Relaxed structures from a DFT study of W on Si's site in SiC (P63mc)

They can include metastable forms and reference structures, such as a clean host or a free molecule. Learned potentials proposed many of the starting structures, and made any amorphous part.

A periodic cell (C80Si79W, net moment 2 μB), relaxed in HSE06:
160
Lattice="-6.1558 10.6622 0 7.6948 -2.6655 -10.0772 -12.3116 -5.3311 0" pbc="T T T"
Si -6.153 -5.315 -10.076
Si -0.047 -5.329 -10.075
Si 1.515 -2.632 -10.073
Si 4.645 -2.627 -10.073
Si -6.16 -0.016 -10.076
Si 0.002 0.001 -10.076
Si -4.637 2.623 -10.075
Si -1.52 2.629 -10.073
Si 0.049 5.336 -10.073
C -6.156 -5.326 -8.185
C -3.082 -5.33 -8.187
C -7.695 -2.667 -8.186
C -4.617 -2.664 -8.187
C -1.54 -2.666 -8.188
C 1.538 -2.661 -8.187
C 4.62 -2.66 -8.187
C -9.23 -0.001 -8.188
C -6.156 -0.004 -8.186
C -3.078 0 -8.188
C 0.002 0.001 -8.187
C 3.077 0 -8.19
C -10.772 2.666 -8.19
C -7.696 2.664 -8.191
C -4.62 2.661 -8.189
C -1.535 2.663 -8.187
C 1.539 2.666 -8.189
C -6.161 5.33 -8.189
C 0.007 5.331 -8.186
C -3.077 5.331 -8.124
Si -4.619 -6.22 -7.558
Si -6.154 -3.551 -7.553
Si -3.08 -3.553 -7.556
Si 0.001 -3.555 -7.56
Si -7.695 -0.89 -7.556
Si -4.616 -0.89 -7.555
Si -1.537 -0.888 -7.559
Si 1.538 -0.887 -7.554
Si 4.616 -0.885 -7.557
Si -9.234 1.776 -7.558
Si -6.158 1.775 -7.559
Si -3.078 1.779 -7.56
Si 0.002 1.776 -7.554
Si 3.076 1.776 -7.559
Si -7.698 4.441 -7.559
Si 1.544 4.442 -7.555
Si 0.001 7.109 -7.557
Si -4.623 4.439 -7.549
Si -1.532 4.44 -7.547
Si -3.077 7.114 -7.548
C -7.698 -6.219 -5.665
C -9.238 -3.556 -5.667
C -6.154 -3.552 -5.655
C -3.079 -3.553 -5.657
C -10.77 -0.889 -5.661
C -7.695 -0.889 -5.663
C -4.616 -0.89 -5.656
C -1.538 -0.888 -5.665
C 1.538 -0.888 -5.661
C -12.311 1.777 -5.662
C -9.234 1.777 -5.663
C -6.157 1.778 -5.667
C -3.078 1.782 -5.667
C 0 1.776 -5.661
C -10.774 4.442 -5.664
C -7.694 4.441 -5.668
C -4.623 4.439 -5.654
C -1.531 4.44 -5.653
C -6.151 7.106 -5.667
C -3.077 7.115 -5.654
Si -6.16 -5.335 -5.046
Si -7.702 -2.668 -5.046
Si -4.616 -2.665 -5.023
Si -1.531 -2.667 -5.048
Si -12.309 0 -5.035
Si -9.233 0 -5.038
Si -6.157 0.005 -5.047
Si -3.075 0.008 -5.047
Si 0 0 -5.038
Si 3.076 -0.001 -5.039
Si -10.773 2.665 -5.039
Si -7.694 2.666 -5.042
Si -4.618 2.665 -5.038
Si -1.537 2.667 -5.037
Si 1.537 2.665 -5.039
Si -9.23 5.327 -5.047
Si -6.157 5.33 -5.038
Si -3.078 5.331 -5.043
Si -4.615 7.997 -5.037
Si -1.539 7.997 -5.037
C -10.778 -2.666 -3.151
C -7.71 -2.67 -3.164
C -6.158 0.013 -3.165
C -3.073 0.015 -3.165
C -13.851 2.662 -3.15
C -7.693 2.667 -3.155
C -1.539 2.669 -3.15
C -12.322 5.321 -3.164
C -9.223 5.323 -3.165
C -3.078 5.33 -3.152
C -7.679 7.993 -3.165
C -9.235 -5.332 -3.15
C -4.616 -2.665 -3.1
C -12.31 0.002 -3.147
C -9.234 0.001 -3.148
C 0 0 -3.148
C -10.772 2.665 -3.149
C -4.617 2.665 -3.149
C -6.156 5.332 -3.149
C -4.613 7.996 -3.15
Si -10.773 -4.442 -2.519
Si -7.696 -4.444 -2.523
Si -12.314 -1.774 -2.518
Si -9.244 -1.777 -2.52
Si -6.196 -1.755 -2.541
Si -3.036 -1.753 -2.541
Si -13.853 0.886 -2.519
Si -10.773 0.889 -2.517
Si -7.697 0.894 -2.521
Si -4.616 0.888 -2.522
Si -1.535 0.897 -2.519
Si -12.315 3.546 -2.519
Si -9.229 3.55 -2.521
Si -15.387 3.552 -2.519
Si -6.155 3.554 -2.52
Si -3.079 3.555 -2.52
Si -10.773 6.174 -2.541
Si -7.694 6.22 -2.523
Si -4.615 6.219 -2.52
Si -6.146 8.885 -2.52
C -6.303 -1.695 -0.676
C -10.774 6.051 -0.676
C -9.083 8.972 -0.676
C -10.771 -4.44 -0.624
C -12.317 -1.768 -0.624
C -9.268 -1.775 -0.626
C -13.856 0.879 -0.624
C -10.776 0.889 -0.623
C -7.709 0.908 -0.626
C -4.616 0.887 -0.626
C -1.52 0.919 -0.624
C -12.325 3.523 -0.625
C -9.223 3.533 -0.626
C -15.38 3.552 -0.624
C -6.156 3.555 -0.625
C -3.081 3.554 -0.624
C -13.851 6.219 -0.627
C -7.694 6.221 -0.626
C -4.614 6.219 -0.624
C -6.12 8.887 -0.625
W -10.771 7.998 -0.122
Si -12.305 -5.328 -0.002
Si -10.79 -2.664 0.001
Si -12.313 0.003 0
Si -9.24 0.002 -0.001
Si -16.911 2.664 0
Si -10.772 2.661 -0.001
Si -4.618 2.667 -0.002
Si -15.391 5.329 -0.003
Si -6.153 5.331 -0.001
Si -3.08 5.326 0.001

A periodic cell (C80Si79W, charge +1, net moment 1 μB), relaxed in HSE06:
160
Lattice="-6.1558 10.6622 0 7.6948 -2.6655 -10.0772 -12.3116 -5.3311 0" pbc="T T T"
Si -3.083 -5.332 -10.073
Si -1.54 -2.659 -10.073
Si 1.541 -2.662 -10.075
Si -3.074 5.331 -10.074
C -6.154 -5.346 -8.201
C -3.079 -5.332 -8.186
C -7.695 -2.668 -8.156
C -4.605 -2.661 -8.201
C -1.536 -2.664 -8.187
C 1.539 -2.67 -8.189
C 4.618 -2.669 -8.19
C -9.239 0.004 -8.19
C -6.15 0.007 -8.189
C -3.078 0.002 -8.188
C -0.001 -0.001 -8.188
C 3.075 -0.014 -8.197
C -10.773 2.662 -8.192
C -7.695 2.667 -8.188
C -4.616 2.67 -8.191
C -1.542 2.666 -8.19
C 1.528 2.668 -8.198
C -6.156 5.331 -8.19
C -3.076 5.331 -8.188
C 0 5.33 -8.19
Si -4.614 -6.227 -7.562
Si -6.122 -3.575 -7.603
Si -3.07 -3.555 -7.562
Si 0.001 -3.556 -7.558
Si -7.694 -0.859 -7.588
Si -4.612 -0.887 -7.562
Si -1.539 -0.888 -7.557
Si 1.533 -0.898 -7.56
Si 4.617 -0.896 -7.563
Si -9.236 1.783 -7.56
Si -6.152 1.788 -7.558
Si -3.079 1.78 -7.559
Si -0.009 1.775 -7.562
Si 3.045 1.756 -7.598
Si -7.693 4.444 -7.558
Si -4.615 4.446 -7.558
Si -1.54 4.442 -7.558
Si 1.535 4.442 -7.563
Si -3.077 7.106 -7.558
Si 0 7.105 -7.559
C -7.694 -6.231 -5.664
C -9.325 -3.637 -5.703
C -6.069 -3.622 -5.715
C -3.065 -3.556 -5.666
C -10.772 -0.892 -5.664
C -4.613 -0.888 -5.665
C -1.539 -0.89 -5.663
C 1.523 -0.915 -5.664
C -7.685 -0.756 -5.676
C -12.31 1.773 -5.663
C -9.239 1.795 -5.664
C -6.143 1.805 -5.663
C -3.081 1.778 -5.664
C -0.015 1.772 -5.665
C -10.763 4.428 -5.667
C -7.693 4.444 -5.664
C -1.54 4.441 -5.662
C -4.613 4.45 -5.663
C -6.157 7.1 -5.664
C -3.077 7.105 -5.663
W -7.703 -2.652 -5.114
Si -6.14 -5.379 -5.031
Si -4.578 -2.66 -5.033
Si -1.529 -2.666 -5.039
Si 3.057 -0.062 -5.029
Si -9.27 0.042 -5.027
Si -3.07 0.004 -5.039
Si -0.004 -0.007 -5.038
Si -6.112 0.051 -5.026
Si -10.776 2.665 -5.036
Si -7.694 2.674 -5.037
Si -4.608 2.682 -5.036
Si -1.549 2.667 -5.037
Si 1.497 2.669 -5.031
Si -9.23 5.328 -5.04
Si -6.155 5.329 -5.038
Si -3.077 5.332 -5.038
Si -0.008 5.331 -5.037
Si -4.622 7.978 -5.037
Si -1.539 7.984 -5.038
C -4.614 -2.666 -3.152
C -3.077 0 -3.151
C 0.001 -0.002 -3.151
C -9.235 5.332 -3.152
C -7.693 7.996 -3.152
C -9.236 -5.336 -3.147
C -10.779 -2.667 -3.15
C -7.704 -2.639 -3.104
C -12.313 0.001 -3.147
C -9.24 0.009 -3.145
C -6.149 0.009 -3.145
C -13.851 2.664 -3.147
C -10.775 2.67 -3.149
C -7.696 2.667 -3.15
C -4.615 2.67 -3.147
C -1.542 2.665 -3.148
C -12.312 5.332 -3.15
C -6.156 5.331 -3.149
C -3.078 5.332 -3.148
C -4.617 7.993 -3.148
Si -7.696 -4.462 -2.512
Si -10.777 -4.446 -2.516
Si -12.321 -1.776 -2.517
Si -9.266 -1.758 -2.496
Si -6.129 -1.761 -2.502
Si -3.07 -1.775 -2.517
Si -13.854 0.888 -2.516
Si -10.78 0.897 -2.514
Si -7.695 0.896 -2.514
Si -4.608 0.896 -2.514
Si -1.538 0.887 -2.521
Si -15.392 3.545 -2.514
Si -12.313 3.551 -2.514
Si -9.234 3.556 -2.518
Si -6.156 3.556 -2.519
Si -3.078 3.558 -2.516
Si -10.769 6.219 -2.517
Si -7.695 6.22 -2.521
Si -4.617 6.217 -2.517
Si -6.155 8.883 -2.52
C -10.773 -4.442 -0.624
C -12.313 -1.777 -0.625
C -9.242 -1.77 -0.612
C -6.152 -1.773 -0.617
C -13.852 0.889 -0.618
C -10.772 0.894 -0.624
C -7.694 0.889 -0.623
C -4.614 0.887 -0.624
C -1.539 0.885 -0.629
C -15.39 3.554 -0.621
C -12.312 3.557 -0.623
C -9.234 3.556 -0.624
C -6.157 3.553 -0.625
C -3.078 3.555 -0.618
C -13.852 6.222 -0.625
C -10.773 6.222 -0.626
C -7.698 6.221 -0.628
C -4.617 6.219 -0.619
C -9.233 8.885 -0.625
C -6.157 8.884 -0.626
Si -7.696 -2.661 0
Si -12.307 0.003 -0.009
Si -3.077 -0.002 -0.002
Si -0.001 -0.002 -0.003
Si -13.849 2.669 -0.004
Si -10.772 2.669 0
Si -7.696 2.667 -0.001
Si -4.619 2.661 -0.008
Si -1.539 2.658 -0.011
Si -15.393 5.332 0
Si -12.309 5.334 0
Si -9.235 5.332 -0.002
Si -6.162 5.332 -0.01
Si -3.079 5.332 0
Si -7.695 7.996 -0.002
Si -4.62 7.998 -0.006

A periodic cell (C80Si79W, charge +2), relaxed in HSE06:
160
Lattice="-6.1558 10.6622 0 7.6948 -2.6655 -10.0772 -12.3116 -5.3311 0" pbc="T T T"
Si -3.082 -5.335 -10.076
Si -1.537 -2.659 -10.075
Si 1.539 -2.661 -10.076
Si -3.075 0.002 -10.076
Si -7.7 2.664 -10.076
Si -4.611 2.665 -10.075
Si -3.072 5.328 -10.075
C -6.155 -5.339 -8.19
C -3.077 -5.331 -8.189
C -7.696 -2.666 -8.17
C -4.61 -2.663 -8.19
C -1.537 -2.666 -8.19
C 1.539 -2.668 -8.19
C 4.617 -2.667 -8.189
C -9.24 0.004 -8.19
C -6.15 0.005 -8.19
C -3.077 0.001 -8.188
C -0.001 0 -8.188
C 3.076 -0.008 -8.19
C -10.774 2.665 -8.19
C -7.695 2.667 -8.189
C -4.617 2.668 -8.19
C -1.541 2.667 -8.19
C 1.53 2.668 -8.191
C -6.156 5.331 -8.193
C -3.078 5.332 -8.19
C -0.002 5.332 -8.189
Si -4.611 -6.225 -7.563
Si -6.133 -3.567 -7.614
Si -3.068 -3.556 -7.562
Si 0.001 -3.556 -7.559
Si -7.695 -0.861 -7.614
Si -4.609 -0.884 -7.563
Si -1.539 -0.889 -7.559
Si 1.531 -0.896 -7.562
Si 4.616 -0.897 -7.564
Si -9.236 1.785 -7.563
Si -6.153 1.787 -7.562
Si -3.078 1.779 -7.559
Si -0.011 1.775 -7.562
Si 3.053 1.763 -7.615
Si -7.692 4.444 -7.559
Si -4.616 4.445 -7.559
Si -1.542 4.443 -7.559
Si 1.53 4.446 -7.564
Si -3.079 7.106 -7.559
Si -0.001 7.107 -7.56
C -7.695 -6.226 -5.664
C -9.305 -3.595 -5.683
C -6.085 -3.594 -5.684
C -3.064 -3.557 -5.666
C -10.779 -0.885 -5.664
C -4.611 -0.885 -5.665
C -1.538 -0.89 -5.664
C 1.529 -0.9 -5.665
C -7.694 -0.807 -5.684
C -12.311 1.777 -5.663
C -9.235 1.788 -5.666
C -6.152 1.791 -5.665
C -3.081 1.779 -5.664
C -0.015 1.774 -5.665
C -10.763 4.436 -5.666
C -7.693 4.443 -5.665
C -4.617 4.446 -5.665
C -1.543 4.443 -5.663
C -6.155 7.104 -5.665
C -3.079 7.106 -5.663
W -7.695 -2.666 -5.092
Si -6.144 -5.394 -5.023
Si -1.525 -2.664 -5.037
Si -4.553 -2.644 -5.023
Si 3.064 -0.066 -5.023
Si -9.283 0.042 -5.023
Si -6.105 0.045 -5.023
Si -3.064 0.009 -5.037
Si -0.006 -0.004 -5.036
Si -10.777 2.663 -5.035
Si -7.694 2.675 -5.036
Si -4.61 2.678 -5.037
Si -1.552 2.67 -5.037
Si 1.475 2.686 -5.023
Si -9.225 5.328 -5.036
Si -6.155 5.33 -5.038
Si -3.081 5.331 -5.038
Si -0.016 5.337 -5.036
Si -4.62 7.982 -5.037
Si -1.542 7.981 -5.036
C 0 -0.001 -3.15
C -7.695 2.667 -3.151
C -9.233 5.331 -3.151
C -7.692 7.996 -3.15
C -9.238 -5.338 -3.148
C -10.781 -2.666 -3.148
C -7.695 -2.666 -3.136
C -4.609 -2.666 -3.148
C -12.314 0.001 -3.148
C -9.237 0.006 -3.148
C -6.152 0.007 -3.148
C -3.076 0.001 -3.15
C -13.851 2.664 -3.148
C -10.772 2.666 -3.149
C -4.617 2.669 -3.149
C -1.543 2.666 -3.148
C -12.308 5.326 -3.148
C -6.157 5.331 -3.15
C -3.08 5.331 -3.148
C -4.619 7.993 -3.149
Si -7.695 -4.495 -2.501
Si -10.782 -4.448 -2.513
Si -12.327 -1.773 -2.513
Si -9.28 -1.751 -2.501
Si -6.109 -1.75 -2.501
Si -3.062 -1.772 -2.512
Si -13.855 0.886 -2.518
Si -10.783 0.897 -2.511
Si -7.694 0.899 -2.513
Si -4.605 0.899 -2.513
Si -1.538 0.89 -2.518
Si -15.394 3.539 -2.513
Si -12.31 3.542 -2.511
Si -9.232 3.555 -2.516
Si -6.156 3.557 -2.519
Si -3.08 3.557 -2.519
Si -10.763 6.215 -2.513
Si -7.693 6.22 -2.519
Si -4.619 6.216 -2.52
Si -6.155 8.884 -2.518
C -10.773 -4.443 -0.624
C -12.313 -1.777 -0.622
C -9.234 -1.777 -0.625
C -6.155 -1.777 -0.625
C -13.851 0.889 -0.62
C -10.772 0.89 -0.622
C -7.694 0.889 -0.625
C -4.616 0.887 -0.623
C -1.539 0.887 -0.624
C -15.39 3.553 -0.622
C -12.31 3.554 -0.622
C -9.234 3.555 -0.624
C -6.157 3.554 -0.624
C -3.079 3.554 -0.62
C -13.851 6.219 -0.625
C -10.773 6.22 -0.625
C -7.697 6.221 -0.625
C -4.618 6.219 -0.621
C -9.233 8.886 -0.623
C -6.158 8.886 -0.624
Si -7.694 -2.665 0.001
Si -12.309 0.001 -0.008
Si -3.077 -0.001 0
Si -0.003 -0.002 -0.002
Si -13.848 2.668 -0.008
Si -7.696 2.668 -0.001
Si -4.62 2.663 -0.01
Si -1.54 2.661 -0.009
Si -9.233 5.331 -0.001
Si -6.162 5.331 -0.011
Si -3.08 5.331 -0.015
Si -7.695 7.996 -0.001
Si -4.622 7.998 -0.01

A periodic cell (C80Si79W, charge +2), relaxed in HSE06:
160
Lattice="-6.1558 10.6622 0 7.6948 -2.6655 -10.0772 -12.3116 -5.3311 0" pbc="T T T"
Si -1.537 -2.66 -10.076
Si -4.61 2.664 -10.076
Si -3.072 5.328 -10.075
C -6.155 -5.339 -8.191
C -3.076 -5.331 -8.189
C -7.695 -2.666 -8.17
C -4.609 -2.663 -8.19
C -1.536 -2.666 -8.19
C 1.54 -2.669 -8.191
C 4.617 -2.667 -8.189
C -9.24 0.004 -8.191
C -6.149 0.005 -8.19
C -3.076 0.001 -8.189
C 0 -0.001 -8.189
C 3.076 -0.009 -8.191
C -10.773 2.665 -8.19
C -7.694 2.666 -8.189
C -4.616 2.668 -8.191
C -1.541 2.666 -8.19
C 1.531 2.668 -8.191
C -6.155 5.33 -8.194
C -3.078 5.331 -8.19
C -0.001 5.331 -8.189
Si -4.61 -6.225 -7.563
Si -6.132 -3.568 -7.615
Si -3.067 -3.557 -7.562
Si 0.002 -3.556 -7.56
Si -7.695 -0.862 -7.615
Si -4.609 -0.884 -7.564
Si -1.538 -0.889 -7.559
Si 1.532 -0.896 -7.563
Si 4.616 -0.898 -7.564
Si -9.235 1.785 -7.564
Si -6.152 1.787 -7.562
Si -3.078 1.779 -7.56
Si -0.01 1.774 -7.563
Si 3.053 1.763 -7.615
Si -7.692 4.444 -7.56
Si -4.615 4.444 -7.559
Si -1.541 4.442 -7.559
Si 1.531 4.446 -7.564
Si -3.078 7.106 -7.559
Si 0 7.107 -7.56
C -7.695 -6.226 -5.665
C -9.305 -3.596 -5.684
C -6.084 -3.594 -5.684
C -3.063 -3.558 -5.666
C -10.779 -0.886 -5.665
C -4.61 -0.885 -5.665
C -1.537 -0.89 -5.664
C 1.529 -0.901 -5.666
C -7.694 -0.807 -5.684
C -12.311 1.777 -5.664
C -9.235 1.788 -5.666
C -6.152 1.791 -5.666
C -3.081 1.779 -5.664
C -0.015 1.773 -5.665
C -10.763 4.436 -5.666
C -7.693 4.443 -5.666
C -4.617 4.446 -5.665
C -1.542 4.443 -5.664
C -6.154 7.104 -5.666
C -3.078 7.106 -5.664
W -7.695 -2.666 -5.093
Si -6.144 -5.395 -5.024
Si -1.525 -2.665 -5.037
Si -4.552 -2.644 -5.023
Si 3.064 -0.066 -5.024
Si -9.283 0.041 -5.024
Si -6.104 0.045 -5.024
Si -3.063 0.009 -5.037
Si -0.005 -0.004 -5.036
Si -10.777 2.663 -5.035
Si -7.693 2.674 -5.036
Si -4.609 2.677 -5.037
Si -1.551 2.67 -5.037
Si 1.475 2.686 -5.024
Si -9.224 5.328 -5.036
Si -6.154 5.33 -5.039
Si -3.08 5.331 -5.039
Si -0.016 5.336 -5.037
Si -4.619 7.982 -5.037
Si -1.541 7.98 -5.037
C -3.076 0.001 -3.15
C 0 -0.001 -3.151
C -7.695 2.666 -3.151
C -9.232 5.331 -3.151
C -6.156 5.33 -3.15
C -7.691 7.996 -3.151
C -9.238 -5.338 -3.149
C -10.78 -2.667 -3.148
C -7.694 -2.666 -3.136
C -4.608 -2.666 -3.149
C -12.313 0 -3.148
C -9.236 0.006 -3.149
C -6.152 0.007 -3.149
C -13.85 2.664 -3.148
C -10.771 2.666 -3.15
C -4.616 2.668 -3.15
C -1.542 2.665 -3.149
C -12.307 5.325 -3.149
C -3.079 5.331 -3.149
C -4.618 7.993 -3.15
Si -7.695 -4.496 -2.502
Si -10.781 -4.448 -2.513
Si -12.326 -1.773 -2.513
Si -9.279 -1.751 -2.502
Si -6.109 -1.751 -2.502
Si -3.062 -1.773 -2.512
Si -13.855 0.886 -2.518
Si -10.783 0.896 -2.512
Si -7.694 0.899 -2.513
Si -4.604 0.899 -2.514
Si -1.538 0.889 -2.518
Si -15.394 3.538 -2.514
Si -12.31 3.541 -2.512
Si -9.232 3.555 -2.516
Si -6.155 3.556 -2.519
Si -3.079 3.556 -2.519
Si -10.762 6.215 -2.513
Si -7.692 6.219 -2.519
Si -4.619 6.216 -2.52
Si -6.155 8.883 -2.518
C -10.773 -4.443 -0.625
C -12.312 -1.777 -0.623
C -9.234 -1.777 -0.625
C -6.155 -1.778 -0.626
C -13.85 0.888 -0.621
C -10.771 0.89 -0.623
C -7.694 0.889 -0.625
C -4.615 0.887 -0.624
C -1.539 0.887 -0.625
C -15.39 3.553 -0.623
C -12.31 3.554 -0.623
C -9.233 3.554 -0.624
C -6.156 3.553 -0.625
C -3.078 3.553 -0.621
C -13.85 6.219 -0.626
C -10.772 6.22 -0.626
C -7.696 6.22 -0.625
C -4.618 6.219 -0.621
C -9.232 8.885 -0.623
C -6.157 8.885 -0.625
Si -10.776 -2.669 0.001
Si -7.694 -2.666 0
Si -12.308 0.001 -0.008
Si -6.155 0.005 0.001
Si -3.076 -0.002 0
Si -0.002 -0.002 -0.003
Si -13.848 2.668 -0.008
Si -10.769 2.667 0
Si -7.695 2.667 -0.002
Si -4.619 2.663 -0.01
Si -1.539 2.66 -0.01
Si -15.394 5.329 0.001
Si -9.232 5.33 -0.001
Si -6.161 5.331 -0.011
Si -3.079 5.331 -0.016
Si -7.695 7.996 -0.002
Si -4.621 7.998 -0.01

A periodic cell (C80Si79W, charge +1, net moment 1 μB), relaxed in HSE06:
160
Lattice="-6.1558 10.6622 0 7.6948 -2.6655 -10.0772 -12.3116 -5.3311 0" pbc="T T T"
Si -4.61 -7.992 -10.076
Si -6.153 -5.314 -10.076
Si -0.059 -5.343 -10.072
Si 1.524 -2.631 -10.073
Si 4.639 -2.606 -10.066
Si -4.656 2.62 -10.072
Si -1.515 2.636 -10.072
Si 0.063 5.32 -10.066
C -6.155 -5.325 -8.187
C -3.08 -5.33 -8.189
C -7.694 -2.666 -8.188
C -4.616 -2.664 -8.189
C -1.54 -2.666 -8.19
C 1.536 -2.663 -8.191
C 4.622 -2.655 -8.185
C -9.229 -0.001 -8.189
C -6.155 -0.002 -8.188
C -3.078 0 -8.19
C 0 0 -8.191
C 3.077 0 -8.191
C -10.771 2.666 -8.189
C -7.696 2.664 -8.191
C -4.618 2.663 -8.19
C -1.537 2.662 -8.191
C 1.54 2.665 -8.19
C -6.159 5.331 -8.19
C 0.013 5.33 -8.184
C -3.054 5.345 -8.145
Si -4.618 -6.219 -7.558
Si -6.154 -3.55 -7.557
Si -3.08 -3.553 -7.559
Si -0.004 -3.552 -7.558
Si -7.693 -0.89 -7.558
Si -4.616 -0.89 -7.558
Si -1.539 -0.888 -7.559
Si 1.538 -0.882 -7.556
Si 4.619 -0.877 -7.554
Si -9.233 1.775 -7.558
Si -6.162 1.773 -7.558
Si -3.077 1.773 -7.558
Si 0.006 1.773 -7.556
Si 3.078 1.777 -7.56
Si -7.701 4.439 -7.558
Si -4.633 4.433 -7.555
Si 1.551 4.44 -7.552
Si 0.006 7.111 -7.554
Si -1.508 4.427 -7.539
Si -3.077 7.142 -7.539
C -7.697 -6.218 -5.665
C -9.237 -3.556 -5.667
C -6.155 -3.552 -5.658
C -3.078 -3.553 -5.66
C -10.769 -0.889 -5.661
C -7.694 -0.888 -5.665
C -4.615 -0.888 -5.66
C -1.538 -0.888 -5.665
C 1.538 -0.888 -5.664
C -12.311 1.777 -5.663
C -9.233 1.777 -5.664
C -6.155 1.78 -5.667
C -3.076 1.78 -5.666
C 0 1.776 -5.664
C -10.773 4.442 -5.665
C -7.692 4.441 -5.667
C -4.614 4.444 -5.667
C -1.53 4.441 -5.655
C -6.153 7.108 -5.666
C -3.076 7.115 -5.656
Si -7.702 -2.667 -5.05
Si -6.157 0.005 -5.051
Si -9.23 5.327 -5.051
Si -6.159 -5.334 -5.049
Si -4.616 -2.664 -5.041
Si -1.535 -2.665 -5.047
Si -12.305 0.002 -5.035
Si -9.232 0 -5.04
Si -3.075 0.003 -5.047
Si 0 0 -5.04
Si 3.076 0 -5.041
Si -13.847 2.669 -5.037
Si -10.771 2.665 -5.041
Si -7.695 2.665 -5.043
Si -4.616 2.665 -5.042
Si -1.536 2.664 -5.036
Si 1.538 2.665 -5.04
Si -6.156 5.332 -5.042
Si -3.073 5.333 -5.041
Si -4.618 8 -5.037
C -9.237 -5.333 -3.152
C -10.778 -2.667 -3.152
C -7.709 -2.67 -3.162
C -9.235 0 -3.15
C -6.158 0.011 -3.163
C -3.075 0.008 -3.154
C -13.852 2.662 -3.151
C -10.773 2.665 -3.151
C -7.694 2.666 -3.154
C -4.617 2.667 -3.154
C -1.54 2.668 -3.151
C -12.322 5.321 -3.162
C -9.225 5.324 -3.164
C -6.154 5.331 -3.154
C -3.078 5.33 -3.154
C -7.687 7.995 -3.154
C -4.615 7.995 -3.151
C -4.618 -2.666 -3.119
C -12.311 0.001 -3.149
C 0 0 -3.15
Si -6.191 -1.76 -2.565
Si -3.052 -1.762 -2.551
Si -10.775 6.181 -2.564
Si -10.774 -4.442 -2.521
Si -7.701 -4.446 -2.526
Si -12.313 -1.775 -2.52
Si -9.245 -1.777 -2.524
Si -13.852 0.886 -2.52
Si -10.774 0.888 -2.52
Si -7.7 0.892 -2.526
Si -4.618 0.892 -2.527
Si -1.533 0.896 -2.52
Si -12.316 3.544 -2.523
Si -9.232 3.548 -2.526
Si -15.388 3.552 -2.521
Si -6.156 3.554 -2.523
Si -3.078 3.555 -2.521
Si -7.691 6.217 -2.527
Si -4.615 6.219 -2.521
Si -6.146 8.887 -2.52
C -6.267 -1.74 -0.674
C -10.795 6.105 -0.674
C -10.774 -4.441 -0.626
C -12.316 -1.77 -0.626
C -9.262 -1.776 -0.629
C -13.855 0.881 -0.626
C -10.774 0.889 -0.625
C -7.704 0.895 -0.629
C -4.619 0.889 -0.629
C -1.522 0.912 -0.625
C -12.323 3.529 -0.628
C -9.232 3.544 -0.629
C -15.384 3.55 -0.626
C -6.157 3.553 -0.628
C -3.081 3.553 -0.626
C -13.86 6.214 -0.628
C -7.694 6.218 -0.629
C -4.616 6.218 -0.626
C -6.128 8.888 -0.625
C -9.116 8.953 -0.639
W -10.759 8.005 -0.078
Si -10.789 -2.666 0
Si -12.313 0.002 -0.001
Si -9.242 0 -0.001
Si -16.912 2.662 0.001
Si -13.857 2.651 0
Si -10.775 2.66 -0.001
Si -7.693 2.667 0
Si -4.618 2.673 -0.002
Si -15.399 5.324 -0.002
Si -6.149 5.327 -0.001
Si -3.079 5.328 -0.001
